Relaxed structures from a DFT study of these cases:
- Cl in place of one Al atom 2.3 Å below the Al-terminated θ-CuAl2(001) surface
- Cl in place of one Al atom 4.7 Å below the Al-terminated θ-CuAl2(001) surface

They can include metastable forms, forms that only their symmetry keeps from distorting, and reference structures, such as a clean host or a free molecule. Many lattices were held, and may come from another functional. Learned potentials proposed many of the starting structures, and made any amorphous part.

A slab (47 Al, 1 Cl and 20 Cu atoms), relaxed in rev-vdW-DF2 with the first 24 atoms held:
68
Lattice="8.5418 0 0 0 8.5418 0 0 0 25.7" pbc="T T F"
Al 2.135 0.783 5.5
Al 5.054 2.135 5.5
Al 7.758 2.135 5.5
Al 2.135 3.488 5.5
Al 6.406 5.054 5.5
Al 0.783 6.406 5.5
Al 3.488 6.406 5.5
Al 6.406 7.758 5.5
Cu 0 0 6.717
Cu 4.271 0 6.717
Cu 0 4.271 6.717
Cu 4.271 4.271 6.717
Al 6.406 0.783 7.934
Al 0.783 2.135 7.934
Al 3.488 2.135 7.934
Al 6.406 3.488 7.934
Al 2.135 5.054 7.934
Al 5.054 6.406 7.934
Al 7.758 6.406 7.934
Al 2.135 7.758 7.934
Cu 0 0 9.15
Cu 4.271 0 9.15
Cu 0 4.271 9.15
Cu 4.271 4.271 9.15
Al 2.141 0.777 10.349
Al 6.402 7.753 10.338
Al 5.038 2.135 10.368
Al 7.757 2.138 10.358
Al 2.136 3.492 10.358
Al 6.404 5.044 10.353
Al 0.772 6.399 10.359
Al 3.498 6.401 10.356
Cu 8.54 8.538 11.547
Cu 4.274 4.269 11.573
Cu 8.541 4.269 11.564
Cu 4.277 8.535 11.564
Al 0.796 2.142 12.738
Al 2.151 7.74 12.723
Al 6.402 0.764 12.768
Al 3.515 2.131 12.765
Al 6.406 3.504 12.79
Al 2.15 5.035 12.766
Al 5.036 6.393 12.795
Al 7.72 6.393 12.774
Cu 0.002 8.524 13.933
Cu 4.276 4.262 14.024
Cu 8.535 4.278 13.992
Cu 4.277 8.519 13.994
Al 0.957 6.398 15.019
Al 2.155 0.798 15.101
Al 5.088 2.112 15.134
Al 7.788 2.121 15.113
Al 2.129 3.486 15.163
Al 6.425 7.73 15.201
Al 6.412 5.063 15.259
Al 3.728 6.383 15.363
Cu 0.073 8.507 16.352
Cu 4.332 0.055 16.464
Cu 4.307 4.157 16.518
Cu 0 4.269 16.491
Al 6.447 3.201 17.411
Al 2.176 5.098 17.44
Al 2.206 7.753 17.417
Al 0.696 2.082 17.499
Al 3.351 2.089 17.473
Al 8.064 6.424 17.457
Al 6.515 0.561 17.584
Cl 6.808 7.115 19.215

A slab (47 Al, 1 Cl and 20 Cu atoms), relaxed in rev-vdW-DF2 with the first 24 atoms held:
68
Lattice="8.5418 0 0 0 8.5418 0 0 0 25.7" pbc="T T F"
Al 2.135 0.783 5.5
Al 5.054 2.135 5.5
Al 7.758 2.135 5.5
Al 2.135 3.488 5.5
Al 6.406 5.054 5.5
Al 0.783 6.406 5.5
Al 3.488 6.406 5.5
Al 6.406 7.758 5.5
Cu 0 0 6.717
Cu 4.271 0 6.717
Cu 0 4.271 6.717
Cu 4.271 4.271 6.717
Al 6.406 0.783 7.934
Al 0.783 2.135 7.934
Al 3.488 2.135 7.934
Al 6.406 3.488 7.934
Al 2.135 5.054 7.934
Al 5.054 6.406 7.934
Al 7.758 6.406 7.934
Al 2.135 7.758 7.934
Cu 0 0 9.15
Cu 4.271 0 9.15
Cu 0 4.271 9.15
Cu 4.271 4.271 9.15
Al 6.405 5.051 10.346
Al 6.405 7.762 10.347
Al 2.139 0.777 10.354
Al 5.039 2.135 10.366
Al 7.762 2.135 10.362
Al 2.139 3.492 10.352
Al 0.777 6.406 10.362
Al 3.499 6.406 10.359
Cu 0.002 0 11.558
Cu 4.279 0 11.566
Cu 0.003 4.27 11.558
Cu 4.279 4.27 11.566
Al 0.803 2.134 12.739
Al 2.156 5.056 12.746
Al 2.155 7.758 12.748
Al 6.41 0.767 12.781
Al 3.517 2.134 12.766
Al 6.411 3.502 12.778
Al 5.041 6.406 12.783
Al 7.727 6.406 12.775
Cu 0.006 4.281 13.967
Cu 4.285 4.277 14.002
Cu 0.006 8.53 13.969
Cu 4.283 8.535 14.003
Al 0.933 6.406 15.048
Al 2.155 0.786 15.135
Al 5.098 2.134 15.142
Al 7.809 2.134 15.128
Al 2.156 3.479 15.131
Al 6.427 5.084 15.217
Al 6.428 7.73 15.22
Al 3.708 6.406 15.337
Cu 0.059 4.297 16.424
Cu 0.059 8.514 16.43
Cu 4.324 0.07 16.48
Cu 4.323 4.2 16.478
Al 6.491 0.84 17.44
Al 6.488 3.434 17.438
Al 2.207 5.081 17.437
Al 2.21 7.73 17.441
Al 0.754 2.137 17.49
Al 3.403 2.135 17.483
Al 8.054 6.404 17.503
Cl 6.92 6.393 19.347

A slab (47 Al, 1 Cl and 20 Cu atoms), relaxed in rev-vdW-DF2 with the first 24 atoms held:
68
Lattice="8.5418 0 0 0 8.5418 0 0 0 25.7" pbc="T T F"
Al 2.135 0.783 5.5
Al 5.054 2.135 5.5
Al 7.758 2.135 5.5
Al 2.135 3.488 5.5
Al 6.406 5.054 5.5
Al 0.783 6.406 5.5
Al 3.488 6.406 5.5
Al 6.406 7.758 5.5
Cu 0 0 6.717
Cu 4.271 0 6.717
Cu 0 4.271 6.717
Cu 4.271 4.271 6.717
Al 6.406 0.783 7.934
Al 0.783 2.135 7.934
Al 3.488 2.135 7.934
Al 6.406 3.488 7.934
Al 2.135 5.054 7.934
Al 5.054 6.406 7.934
Al 7.758 6.406 7.934
Al 2.135 7.758 7.934
Cu 0 0 9.15
Cu 4.271 0 9.15
Cu 0 4.271 9.15
Cu 4.271 4.271 9.15
Al 2.128 0.792 10.276
Al 2.128 3.477 10.275
Al 5.059 2.135 10.391
Al 7.776 2.135 10.383
Al 6.396 5.044 10.363
Al 0.774 6.407 10.386
Al 3.452 6.406 10.36
Al 6.396 7.77 10.364
Cu 4.268 4.277 11.575
Cu 8.524 4.288 11.588
Cu 4.268 8.536 11.575
Cu 8.525 8.525 11.59
Al 7.603 6.407 12.688
Al 6.386 0.777 12.771
Al 0.802 2.136 12.755
Al 3.561 2.136 12.815
Al 6.385 3.492 12.77
Al 2.152 4.603 12.757
Al 4.959 6.407 12.789
Al 2.153 8.211 12.76
Cu 8.492 0.145 14.04
Cu 8.492 4.127 14.037
Cu 4.311 0.009 14.066
Cu 4.311 4.264 14.065
Cl 1.59 6.407 14.231
Al 6.474 5.028 15.217
Al 6.473 7.788 15.223
Al 2.171 0.806 15.318
Al 4.989 2.138 15.277
Al 7.702 2.137 15.308
Al 2.172 3.465 15.316
Al 3.835 6.408 15.33
Cu 8.539 0.113 16.557
Cu 0.001 4.161 16.553
Cu 4.244 4.347 16.626
Cu 4.244 8.467 16.63
Al 8.079 6.406 17.262
Al 6.359 0.831 17.551
Al 0.866 2.137 17.604
Al 3.517 2.137 17.598
Al 6.363 3.461 17.556
Al 5.427 6.406 17.603
Al 2.056 5.006 17.66
Al 2.054 7.809 17.662

A slab (47 Al, 1 Cl and 20 Cu atoms), relaxed in rev-vdW-DF2 with the first 24 atoms held:
68
Lattice="8.5418 0 0 0 8.5418 0 0 0 25.7" pbc="T T F"
Al 2.135 0.783 5.5
Al 5.054 2.135 5.5
Al 7.758 2.135 5.5
Al 2.135 3.488 5.5
Al 6.406 5.054 5.5
Al 0.783 6.406 5.5
Al 3.488 6.406 5.5
Al 6.406 7.758 5.5
Cu 0 0 6.717
Cu 4.271 0 6.717
Cu 0 4.271 6.717
Cu 4.271 4.271 6.717
Al 6.406 0.783 7.934
Al 0.783 2.135 7.934
Al 3.488 2.135 7.934
Al 6.406 3.488 7.934
Al 2.135 5.054 7.934
Al 5.054 6.406 7.934
Al 7.758 6.406 7.934
Al 2.135 7.758 7.934
Cu 0 0 9.15
Cu 4.271 0 9.15
Cu 0 4.271 9.15
Cu 4.271 4.271 9.15
Al 2.13 0.777 10.349
Al 6.41 7.754 10.339
Al 5.055 2.138 10.358
Al 7.775 2.136 10.368
Al 2.134 3.491 10.357
Al 6.408 5.045 10.352
Al 0.772 6.403 10.357
Al 3.498 6.4 10.358
Cu 4.271 8.539 11.547
Cu 4.271 4.271 11.564
Cu 8.537 4.271 11.573
Cu 8.534 8.537 11.565
Al 3.471 2.144 12.737
Al 2.116 7.744 12.725
Al 6.408 0.765 12.771
Al 0.753 2.133 12.767
Al 6.405 3.504 12.791
Al 2.119 5.039 12.763
Al 5.095 6.396 12.773
Al 7.778 6.396 12.797
Cu 4.265 8.527 13.934
Cu 4.276 4.283 13.992
Cu 8.535 4.265 14.024
Cu 8.534 8.523 13.997
Al 3.31 6.402 15.02
Al 2.113 0.805 15.1
Al 5.016 2.126 15.113
Al 7.716 2.115 15.134
Al 2.141 3.492 15.161
Al 6.385 7.735 15.205
Al 6.398 5.07 15.256
Al 0.538 6.387 15.365
Cu 4.193 8.511 16.352
Cu 8.474 0.063 16.469
Cu 8.499 4.159 16.518
Cu 4.265 4.277 16.49
Al 6.357 3.207 17.411
Al 2.086 5.104 17.44
Al 2.059 7.761 17.419
Al 0.928 2.097 17.468
Al 3.583 2.088 17.509
Al 4.739 6.431 17.461
Al 6.29 0.564 17.589
Cl 5.993 7.122 19.22

A slab (47 Al, 1 Cl and 20 Cu atoms), relaxed in rev-vdW-DF2 with the first 24 atoms held:
68
Lattice="8.5418 0 0 0 8.5418 0 0 0 25.7" pbc="T T F"
Al 2.135 0.783 5.5
Al 5.054 2.135 5.5
Al 7.758 2.135 5.5
Al 2.135 3.488 5.5
Al 6.406 5.054 5.5
Al 0.783 6.406 5.5
Al 3.488 6.406 5.5
Al 6.406 7.758 5.5
Cu 0 0 6.717
Cu 4.271 0 6.717
Cu 0 4.271 6.717
Cu 4.271 4.271 6.717
Al 6.406 0.783 7.934
Al 0.783 2.135 7.934
Al 3.488 2.135 7.934
Al 6.406 3.488 7.934
Al 2.135 5.054 7.934
Al 5.054 6.406 7.934
Al 7.758 6.406 7.934
Al 2.135 7.758 7.934
Cu 0 0 9.15
Cu 4.271 0 9.15
Cu 0 4.271 9.15
Cu 4.271 4.271 9.15
Al 7.719 2.136 10.333
Al 0.914 6.406 10.283
Al 2.144 0.78 10.367
Al 4.958 2.136 10.424
Al 2.145 3.492 10.367
Al 6.383 4.663 10.365
Al 3.565 6.406 10.376
Al 6.383 8.149 10.365
Cu 0.04 0.161 11.602
Cu 0.041 4.111 11.603
Cu 4.21 4.273 11.633
Cu 4.21 8.54 11.632
Cl 7.033 6.406 11.925
Al 3.486 2.136 12.837
Al 2.028 5.032 12.842
Al 2.027 7.78 12.84
Al 6.348 0.812 12.905
Al 0.766 2.136 12.924
Al 6.349 3.459 12.905
Al 4.699 6.406 12.924
Cu 8.478 0.038 14.078
Cu 8.478 4.233 14.079
Cu 4.199 4.28 14.098
Cu 4.199 8.533 14.096
Al 0.619 6.407 15.159
Al 2.072 0.777 15.284
Al 4.968 2.136 15.277
Al 7.682 2.136 15.298
Al 2.072 3.494 15.287
Al 6.359 5.061 15.263
Al 3.358 6.407 15.347
Al 6.359 7.751 15.263
Cu 8.459 0.021 16.585
Cu 8.461 4.249 16.587
Cu 4.191 4.298 16.599
Cu 4.193 8.515 16.598
Al 0.803 2.133 17.539
Al 5.116 6.406 17.542
Al 6.31 0.808 17.567
Al 3.43 2.134 17.578
Al 6.31 3.467 17.569
Al 2.017 5.106 17.552
Al 7.744 6.406 17.588
Al 2.017 7.721 17.558

A slab (47 Al, 1 Cl and 20 Cu atoms), relaxed in rev-vdW-DF2 with the first 24 atoms held:
68
Lattice="8.5418 0 0 0 8.5418 0 0 0 25.7" pbc="T T F"
Al 2.135 0.783 5.5
Al 5.054 2.135 5.5
Al 7.758 2.135 5.5
Al 2.135 3.488 5.5
Al 6.406 5.054 5.5
Al 0.783 6.406 5.5
Al 3.488 6.406 5.5
Al 6.406 7.758 5.5
Cu 0 0 6.717
Cu 4.271 0 6.717
Cu 0 4.271 6.717
Cu 4.271 4.271 6.717
Al 6.406 0.783 7.934
Al 0.783 2.135 7.934
Al 3.488 2.135 7.934
Al 6.406 3.488 7.934
Al 2.135 5.054 7.934
Al 5.054 6.406 7.934
Al 7.758 6.406 7.934
Al 2.135 7.758 7.934
Cu 0 0 9.15
Cu 4.271 0 9.15
Cu 0 4.271 9.15
Cu 4.271 4.271 9.15
Al 7.753 2.134 10.332
Al 6.402 5.037 10.336
Al 3.471 6.407 10.334
Al 6.401 7.778 10.339
Al 2.139 0.769 10.369
Al 5.015 2.135 10.398
Al 2.14 3.493 10.365
Al 0.711 6.407 10.392
Cu 8.536 0.063 11.572
Cu 8.539 4.204 11.566
Cu 4.259 4.289 11.597
Cu 4.258 8.526 11.599
Al 0.832 2.133 12.742
Al 6.393 0.804 12.801
Al 3.56 2.135 12.833
Al 6.392 3.461 12.789
Al 2.1 5.039 12.788
Al 4.825 6.41 12.789
Al 2.099 7.787 12.803
Cl 7.174 6.405 13.253
Cu 0.078 0.107 14.043
Cu 0.079 4.168 14.023
Cu 4.303 4.28 14.07
Cu 4.303 8.54 14.081
Al 7.756 2.142 15.217
Al 0.981 6.415 15.212
Al 2.203 0.78 15.282
Al 5.056 2.138 15.311
Al 2.199 3.482 15.255
Al 6.401 4.968 15.325
Al 3.667 6.411 15.319
Al 6.399 7.871 15.352
Cu 0.066 4.315 16.465
Cu 0.066 8.512 16.499
Cu 4.329 4.229 16.645
Cu 4.333 0.051 16.682
Al 7.76 6.406 17.426
Al 0.715 2.153 17.525
Al 2.197 5.072 17.546
Al 6.524 0.872 17.588
Al 3.336 2.146 17.571
Al 6.528 3.488 17.597
Al 5.148 6.4 17.598
Al 2.202 7.695 17.55
